Relaxed surfaces of Y4Al2O9 (P21/c)

Miller indices refer to the conventional cell with roughly a = 7.4 Å, b = 10.5 Å, c = 11.1 Å, beta = 108.6°. A slab's termination, or an adsorbate's site, needn't be the most stable one. Unless it was free, the lattice is the bulk crystal's, which may come from another functional.

A (20-1) slab with H added as an adsorbate (16 Al, 1 H, 72 O and 32 Y atoms), relaxed in r2SCAN with the first 75 atoms held:
121
Lattice="10.4705 0 0 0 21.118 0 0 0 23.2849" pbc="T T F"
O 2.021 5.064 6.387
O 2.933 8.181 6.642
O 2.691 11.761 6.616
O 0.329 1.05 6.772
Al 1.838 6.766 6.821
O 0.303 7.587 6.77
Al 1.947 17.064 6.809
O 2.905 18.489 6.833
Y 1.09 3.193 6.854
Y 1.38 9.846 6.921
O 10.388 11.668 6.907
O 2.419 15.43 6.863
O 0.367 17.761 6.914
Y 1.261 13.366 6.966
Y 1.186 20.106 6.969
O 2.663 2.798 8.222
Al 3.428 11.794 8.224
O 2.753 20.872 8.231
O 7.794 2.588 8.289
O 8.229 5.73 8.383
Y 9.304 7.612 8.44
O 10.352 14.431 8.447
Y 9.288 1.086 8.53
O 2.423 6.509 8.527
O 7.781 9.312 8.503
O 10.289 3.47 8.562
Y 4.022 8.21 8.582
O 0.107 9.494 8.643
Y 9.076 11.14 8.601
Y 4.201 18.985 8.644
O 10.313 19.991 8.621
Al 8.586 4.085 8.727
Y 3.819 4.752 8.668
O 4.938 12.489 8.672
Al 8.665 14.508 8.676
Y 4.019 14.921 8.689
O 4.936 16.976 8.709
Y 9.52 17.78 8.71
Al 3.445 1.292 8.798
O 5.186 6.404 8.772
O 2.86 10.198 8.769
O 2.477 13.188 8.848
O 5.121 1.434 8.885
O 7.862 13.05 8.879
O 8.011 16.059 8.856
O 2.46 15.669 10.086
O 7.994 18.54 10.093
O 7.655 0.435 10.163
Al 1.861 6.519 10.187
Al 7.119 9.247 10.185
O 2.736 18.711 10.182
Y 6.385 2.304 10.346
O 5.157 4.177 10.341
O 0.194 7.019 10.322
O 5.414 8.981 10.319
O 0.062 11.725 10.348
O 10.393 1.179 10.444
O 2.732 1.267 10.394
Y 1.15 3.053 10.439
O 7.967 4.09 10.391
Y 6.567 5.972 10.427
Y 1.267 9.706 10.428
Y 6.236 12.642 10.429
Y 1.001 13.833 10.356
O 5.298 14.75 10.437
Y 6.502 16.769 10.356
Y 1.332 20.503 10.358
O 0.179 17.494 10.466
O 5.429 19.456 10.463
O 2.419 4.922 10.622
O 7.971 7.764 10.603
Al 1.883 17.228 10.6
Al 7.096 19.956 10.598
O 2.758 7.935 10.692
O 7.695 10.806 10.699
O 10.325 3.761 11.938
O 2.639 13.441 11.928
Al 8.667 4.052 11.993
O 2.832 10.393 12.029
O 10.393 20.056 12.016
Y 9.081 0.672 12.081
Al 3.361 1.282 12.057
Y 4.29 8.66 12.098
O 10.173 9.514 12.068
Y 9.249 11.531 12.1
O 7.597 13.291 12.052
O 10.138 13.887 12.12
O 8.124 16.226 12.064
O 5.067 1.837 12.232
O 5.104 6.473 12.161
Y 9.442 7.5 12.154
Al 3.426 11.966 12.163
Y 3.88 15.321 12.193
Y 9.216 18.274 12.173
Y 4.01 18.867 12.19
Y 4.036 4.317 12.257
O 5.414 17.072 12.254
O 2.575 17.161 12.269
O 7.628 20.004 12.276
O 5.113 12.083 12.362
O 2.993 20.744 12.416
O 7.854 2.544 12.54
O 2.575 2.772 12.497
O 8.019 5.596 12.566
Al 8.662 14.61 12.599
Y 6.439 6.375 13.833
Y 6.309 2.217 13.938
O 5.622 8.687 13.885
O 7.665 11.025 13.945
Y 6.47 13.01 13.876
O 5.174 14.793 13.901
Y 6.72 16.439 13.906
O 5.561 4.306 13.993
O 8.167 7.973 13.967
Al 7.196 9.386 13.999
Al 7.105 19.819 13.975
O 5.364 19.303 14.121
O 7.966 14.655 14.234
O 7.977 18.298 14.159
O 7.247 0.34 14.51
H 4.873 19.895 14.699

A (20-1) slab with H added as an adsorbate (16 Al, 1 H, 72 O and 32 Y atoms), relaxed in r2SCAN with the first 75 atoms held:
121
Lattice="10.4705 0 0 0 21.118 0 0 0 23.2849" pbc="T T F"
O 2.021 5.064 6.387
O 2.933 8.181 6.642
O 2.691 11.761 6.616
O 0.329 1.05 6.772
Al 1.838 6.766 6.821
O 0.303 7.587 6.77
Al 1.947 17.064 6.809
O 2.905 18.489 6.833
Y 1.09 3.193 6.854
Y 1.38 9.846 6.921
O 10.388 11.668 6.907
O 2.419 15.43 6.863
O 0.367 17.761 6.914
Y 1.261 13.366 6.966
Y 1.186 20.106 6.969
O 2.663 2.798 8.222
Al 3.428 11.794 8.224
O 2.753 20.872 8.231
O 7.794 2.588 8.289
O 8.229 5.73 8.383
Y 9.304 7.612 8.44
O 10.352 14.431 8.447
Y 9.288 1.086 8.53
O 2.423 6.509 8.527
O 7.781 9.312 8.503
O 10.289 3.47 8.562
Y 4.022 8.21 8.582
O 0.107 9.494 8.643
Y 9.076 11.14 8.601
Y 4.201 18.985 8.644
O 10.313 19.991 8.621
Al 8.586 4.085 8.727
Y 3.819 4.752 8.668
O 4.938 12.489 8.672
Al 8.665 14.508 8.676
Y 4.019 14.921 8.689
O 4.936 16.976 8.709
Y 9.52 17.78 8.71
Al 3.445 1.292 8.798
O 5.186 6.404 8.772
O 2.86 10.198 8.769
O 2.477 13.188 8.848
O 5.121 1.434 8.885
O 7.862 13.05 8.879
O 8.011 16.059 8.856
O 2.46 15.669 10.086
O 7.994 18.54 10.093
O 7.655 0.435 10.163
Al 1.861 6.519 10.187
Al 7.119 9.247 10.185
O 2.736 18.711 10.182
Y 6.385 2.304 10.346
O 5.157 4.177 10.341
O 0.194 7.019 10.322
O 5.414 8.981 10.319
O 0.062 11.725 10.348
O 10.393 1.179 10.444
O 2.732 1.267 10.394
Y 1.15 3.053 10.439
O 7.967 4.09 10.391
Y 6.567 5.972 10.427
Y 1.267 9.706 10.428
Y 6.236 12.642 10.429
Y 1.001 13.833 10.356
O 5.298 14.75 10.437
Y 6.502 16.769 10.356
Y 1.332 20.503 10.358
O 0.179 17.494 10.466
O 5.429 19.456 10.463
O 2.419 4.922 10.622
O 7.971 7.764 10.603
Al 1.883 17.228 10.6
Al 7.096 19.956 10.598
O 2.758 7.935 10.692
O 7.695 10.806 10.699
O 10.318 3.739 11.942
O 2.58 13.405 11.939
Al 8.663 4.05 11.998
O 2.839 10.38 12.033
O 10.414 20.078 12.023
Y 9.078 0.676 12.079
Al 3.359 1.275 12.056
Y 4.289 8.651 12.099
O 10.157 9.539 12.066
Y 9.228 11.558 12.095
O 7.576 13.348 12.067
O 10.08 14.03 12.074
O 8.055 16.356 12.127
O 5.294 16.961 12.123
Y 9.297 18.276 12.09
O 5.062 1.848 12.221
O 5.109 6.474 12.159
Y 9.439 7.517 12.156
Al 3.415 11.958 12.17
Y 3.807 15.303 12.158
Y 4.032 4.317 12.255
O 2.524 17.164 12.286
Y 4.051 18.855 12.304
O 7.662 19.923 12.29
O 5.095 12.137 12.372
O 3.006 20.737 12.41
O 7.845 2.54 12.546
O 2.574 2.77 12.496
O 8.025 5.599 12.572
Al 8.597 14.712 12.627
Y 6.441 6.387 13.832
Y 6.278 2.222 13.937
O 5.616 8.7 13.885
O 7.639 11.066 13.935
Y 6.446 13.087 13.887
O 5.098 14.858 13.916
Y 6.467 16.567 13.875
O 5.554 4.317 13.993
O 8.158 8.005 13.956
Al 7.183 9.419 13.991
O 5.616 18.801 14.013
Al 7.012 19.816 13.962
O 7.868 14.773 14.247
O 8.295 18.487 14.346
O 7.176 0.328 14.483
H 8.815 18.491 15.152

A (20-1) slab (16 Al, 72 O and 32 Y atoms), relaxed in r2SCAN with the first 75 atoms held:
120
Lattice="10.4705 0 0 0 21.118 0 0 0 23.2849" pbc="T T F"
O 2.021 5.064 6.387
O 2.933 8.181 6.642
O 2.691 11.761 6.616
O 0.329 1.05 6.772
Al 1.838 6.766 6.821
O 0.303 7.587 6.77
Al 1.947 17.064 6.809
O 2.905 18.489 6.833
Y 1.09 3.193 6.854
Y 1.38 9.846 6.921
O 10.388 11.668 6.907
O 2.419 15.43 6.863
O 0.367 17.761 6.914
Y 1.261 13.366 6.966
Y 1.186 20.106 6.969
O 2.663 2.798 8.222
Al 3.428 11.794 8.224
O 2.753 20.872 8.231
O 7.794 2.588 8.289
O 8.229 5.73 8.383
Y 9.304 7.612 8.44
O 10.352 14.431 8.447
Y 9.288 1.086 8.53
O 2.423 6.509 8.527
O 7.781 9.312 8.503
O 10.289 3.47 8.562
Y 4.022 8.21 8.582
O 0.107 9.494 8.643
Y 9.076 11.14 8.601
Y 4.201 18.985 8.644
O 10.313 19.991 8.621
Al 8.586 4.085 8.727
Y 3.819 4.752 8.668
O 4.938 12.489 8.672
Al 8.665 14.508 8.676
Y 4.019 14.921 8.689
O 4.936 16.976 8.709
Y 9.52 17.78 8.71
Al 3.445 1.292 8.798
O 5.186 6.404 8.772
O 2.86 10.198 8.769
O 2.477 13.188 8.848
O 5.121 1.434 8.885
O 7.862 13.05 8.879
O 8.011 16.059 8.856
O 2.46 15.669 10.086
O 7.994 18.54 10.093
O 7.655 0.435 10.163
Al 1.861 6.519 10.187
Al 7.119 9.247 10.185
O 2.736 18.711 10.182
Y 6.385 2.304 10.346
O 5.157 4.177 10.341
O 0.194 7.019 10.322
O 5.414 8.981 10.319
O 0.062 11.725 10.348
O 10.393 1.179 10.444
O 2.732 1.267 10.394
Y 1.15 3.053 10.439
O 7.967 4.09 10.391
Y 6.567 5.972 10.427
Y 1.267 9.706 10.428
Y 6.236 12.642 10.429
Y 1.001 13.833 10.356
O 5.298 14.75 10.437
Y 6.502 16.769 10.356
Y 1.332 20.503 10.358
O 0.179 17.494 10.466
O 5.429 19.456 10.463
O 2.419 4.922 10.622
O 7.971 7.764 10.603
Al 1.883 17.228 10.6
Al 7.096 19.956 10.598
O 2.758 7.935 10.692
O 7.695 10.806 10.699
O 10.358 3.921 11.901
O 2.604 13.408 11.918
Al 8.683 4.066 11.986
O 2.832 10.379 12.041
O 8.082 16.276 12.033
O 10.42 20.067 12.011
Y 9.055 0.603 12.12
Al 3.35 1.271 12.059
Y 9.439 7.501 12.142
Y 4.297 8.674 12.088
O 10.165 9.515 12.069
Y 9.229 11.577 12.102
O 7.581 13.313 12.053
O 10.085 13.935 12.085
O 5.335 16.981 12.142
O 5.053 1.886 12.223
O 5.086 6.469 12.169
Al 3.426 11.96 12.16
Y 3.842 15.329 12.188
Y 9.253 18.261 12.209
Y 4.056 4.268 12.257
O 2.542 17.157 12.282
Y 4.065 18.861 12.343
O 7.659 19.965 12.256
O 5.109 12.078 12.362
O 2.989 20.744 12.399
O 2.559 2.768 12.496
O 7.899 2.56 12.56
O 7.997 5.606 12.552
Al 8.61 14.677 12.602
Y 6.434 6.362 13.821
Y 6.329 2.164 13.93
O 5.619 8.691 13.884
O 7.651 11.041 13.94
Y 6.447 13.118 13.888
O 5.119 14.833 13.911
Y 6.596 16.643 13.882
O 5.57 4.302 14.017
O 8.157 7.982 13.961
Al 7.193 9.404 13.991
O 5.534 18.902 14.015
Al 7.075 19.715 13.964
O 8.163 18.3 14.149
O 7.901 14.74 14.222
O 7.274 0.298 14.391

A (20-1) slab (16 Al, 72 O and 32 Y atoms), relaxed in HSE06+D4 with the first 75 atoms held:
120
Lattice="10.4705 0 0 0 21.118 0 0 0 23.2849" pbc="T T F"
O 2.021 5.064 6.387
O 2.933 8.181 6.642
O 2.691 11.761 6.616
O 0.329 1.05 6.772
Al 1.838 6.766 6.821
O 0.303 7.587 6.77
Al 1.947 17.064 6.809
O 2.905 18.489 6.833
Y 1.09 3.193 6.854
Y 1.38 9.846 6.921
O 10.388 11.668 6.907
O 2.419 15.43 6.863
O 0.367 17.761 6.914
Y 1.261 13.366 6.966
Y 1.186 20.106 6.969
O 2.663 2.798 8.222
Al 3.428 11.794 8.224
O 2.753 20.872 8.231
O 7.794 2.588 8.289
O 8.229 5.73 8.383
Y 9.304 7.612 8.44
O 10.352 14.431 8.447
Y 9.288 1.086 8.53
O 2.423 6.509 8.527
O 7.781 9.312 8.503
O 10.289 3.47 8.562
Y 4.022 8.21 8.582
O 0.107 9.494 8.643
Y 9.076 11.14 8.601
Y 4.201 18.985 8.644
O 10.313 19.991 8.621
Al 8.586 4.085 8.727
Y 3.819 4.752 8.668
O 4.938 12.489 8.672
Al 8.665 14.508 8.676
Y 4.019 14.921 8.689
O 4.936 16.976 8.709
Y 9.52 17.78 8.71
Al 3.445 1.292 8.798
O 5.186 6.404 8.772
O 2.86 10.198 8.769
O 2.477 13.188 8.848
O 5.121 1.434 8.885
O 7.862 13.05 8.879
O 8.011 16.059 8.856
O 2.46 15.669 10.086
O 7.994 18.54 10.093
O 7.655 0.435 10.163
Al 1.861 6.519 10.187
Al 7.119 9.247 10.185
O 2.736 18.711 10.182
Y 6.385 2.304 10.346
O 5.157 4.177 10.341
O 0.194 7.019 10.322
O 5.414 8.981 10.319
O 0.062 11.725 10.348
O 10.393 1.179 10.444
O 2.732 1.267 10.394
Y 1.15 3.053 10.439
O 7.967 4.09 10.391
Y 6.567 5.972 10.427
Y 1.267 9.706 10.428
Y 6.236 12.642 10.429
Y 1.001 13.833 10.356
O 5.298 14.75 10.437
Y 6.502 16.769 10.356
Y 1.332 20.503 10.358
O 0.179 17.494 10.466
O 5.429 19.456 10.463
O 2.419 4.922 10.622
O 7.971 7.764 10.603
Al 1.883 17.228 10.6
Al 7.096 19.956 10.598
O 2.758 7.935 10.692
O 7.695 10.806 10.699
O 10.358 3.903 11.888
O 2.606 13.41 11.902
Al 3.363 1.269 12.046
Al 8.688 4.061 11.976
O 10.165 9.519 12.049
O 2.851 10.384 12.01
O 7.584 13.313 12.027
O 8.079 16.284 12.008
O 10.412 20.067 11.986
Y 9.06 0.604 12.086
O 5.098 6.468 12.149
Y 9.436 7.514 12.122
Y 4.294 8.668 12.068
Y 9.226 11.578 12.078
Al 3.431 11.966 12.128
O 10.077 13.946 12.054
O 5.332 16.979 12.118
O 5.065 1.884 12.204
Y 4.061 4.267 12.238
Y 3.846 15.332 12.164
Y 9.246 18.269 12.186
O 7.67 19.976 12.246
O 5.107 12.095 12.337
O 2.553 17.155 12.271
Y 4.065 18.856 12.322
O 3.009 20.743 12.383
O 7.906 2.548 12.544
O 2.579 2.768 12.483
O 8.009 5.606 12.537
Al 8.605 14.684 12.569
Y 6.441 6.359 13.786
O 5.616 8.692 13.846
Y 6.446 13.132 13.849
Y 6.596 16.644 13.844
Y 6.332 2.161 13.901
O 8.145 7.99 13.92
Al 7.183 9.409 13.948
O 7.638 11.043 13.903
O 5.126 14.837 13.874
Al 7.062 19.712 13.939
O 5.584 4.304 13.979
O 5.535 18.884 13.979
O 8.155 18.298 14.114
O 7.891 14.747 14.183
O 7.221 0.292 14.384

A (20-1) slab with H added as an adsorbate (16 Al, 1 H, 72 O and 32 Y atoms), relaxed in HSE06+D4 with the first 75 atoms held:
121
Lattice="10.4705 0 0 0 21.118 0 0 0 23.2849" pbc="T T F"
O 2.021 5.064 6.387
O 2.933 8.181 6.642
O 2.691 11.761 6.616
O 0.329 1.05 6.772
Al 1.838 6.766 6.821
O 0.303 7.587 6.77
Al 1.947 17.064 6.809
O 2.905 18.489 6.833
Y 1.09 3.193 6.854
Y 1.38 9.846 6.921
O 10.388 11.668 6.907
O 2.419 15.43 6.863
O 0.367 17.761 6.914
Y 1.261 13.366 6.966
Y 1.186 20.106 6.969
O 2.663 2.798 8.222
Al 3.428 11.794 8.224
O 2.753 20.872 8.231
O 7.794 2.588 8.289
O 8.229 5.73 8.383
Y 9.304 7.612 8.44
O 10.352 14.431 8.447
Y 9.288 1.086 8.53
O 2.423 6.509 8.527
O 7.781 9.312 8.503
O 10.289 3.47 8.562
Y 4.022 8.21 8.582
O 0.107 9.494 8.643
Y 9.076 11.14 8.601
Y 4.201 18.985 8.644
O 10.313 19.991 8.621
Al 8.586 4.085 8.727
Y 3.819 4.752 8.668
O 4.938 12.489 8.672
Al 8.665 14.508 8.676
Y 4.019 14.921 8.689
O 4.936 16.976 8.709
Y 9.52 17.78 8.71
Al 3.445 1.292 8.798
O 5.186 6.404 8.772
O 2.86 10.198 8.769
O 2.477 13.188 8.848
O 5.121 1.434 8.885
O 7.862 13.05 8.879
O 8.011 16.059 8.856
O 2.46 15.669 10.086
O 7.994 18.54 10.093
O 7.655 0.435 10.163
Al 1.861 6.519 10.187
Al 7.119 9.247 10.185
O 2.736 18.711 10.182
Y 6.385 2.304 10.346
O 5.157 4.177 10.341
O 0.194 7.019 10.322
O 5.414 8.981 10.319
O 0.062 11.725 10.348
O 10.393 1.179 10.444
O 2.732 1.267 10.394
Y 1.15 3.053 10.439
O 7.967 4.09 10.391
Y 6.567 5.972 10.427
Y 1.267 9.706 10.428
Y 6.236 12.642 10.429
Y 1.001 13.833 10.356
O 5.298 14.75 10.437
Y 6.502 16.769 10.356
Y 1.332 20.503 10.358
O 0.179 17.494 10.466
O 5.429 19.456 10.463
O 2.419 4.922 10.622
O 7.971 7.764 10.603
Al 1.883 17.228 10.6
Al 7.096 19.956 10.598
O 2.758 7.935 10.692
O 7.695 10.806 10.699
O 10.333 3.779 11.918
O 2.642 13.441 11.911
Al 3.377 1.278 12.041
Al 8.677 4.054 11.981
O 10.173 9.516 12.048
O 2.847 10.397 12
O 7.601 13.288 12.027
O 8.118 16.229 12.04
O 10.387 20.052 11.994
Y 9.08 0.664 12.057
O 5.109 6.473 12.143
Y 9.438 7.507 12.132
Y 4.29 8.657 12.077
Y 9.246 11.528 12.077
Al 3.431 11.971 12.132
O 10.131 13.9 12.088
O 5.085 1.824 12.214
Y 4.044 4.317 12.236
Y 3.881 15.322 12.17
O 5.409 17.071 12.233
Y 9.21 18.279 12.152
Y 4.007 18.864 12.17
O 5.113 12.094 12.336
O 2.585 17.159 12.258
O 7.644 20.008 12.262
O 3.008 20.74 12.393
O 7.875 2.537 12.523
O 2.601 2.771 12.484
O 8.028 5.6 12.548
Al 8.656 14.613 12.566
Y 6.447 6.374 13.799
O 5.62 8.691 13.844
Y 6.472 13.017 13.84
Y 6.322 2.221 13.906
O 5.578 4.306 13.945
O 8.155 7.983 13.921
O 7.653 11.028 13.908
O 5.183 14.791 13.86
Y 6.719 16.431 13.867
Al 7.093 19.824 13.947
Al 7.187 9.393 13.959
O 7.949 18.293 14.123
O 5.348 19.34 14.077
O 7.959 14.656 14.197
O 7.232 0.344 14.479
H 4.859 19.963 14.619
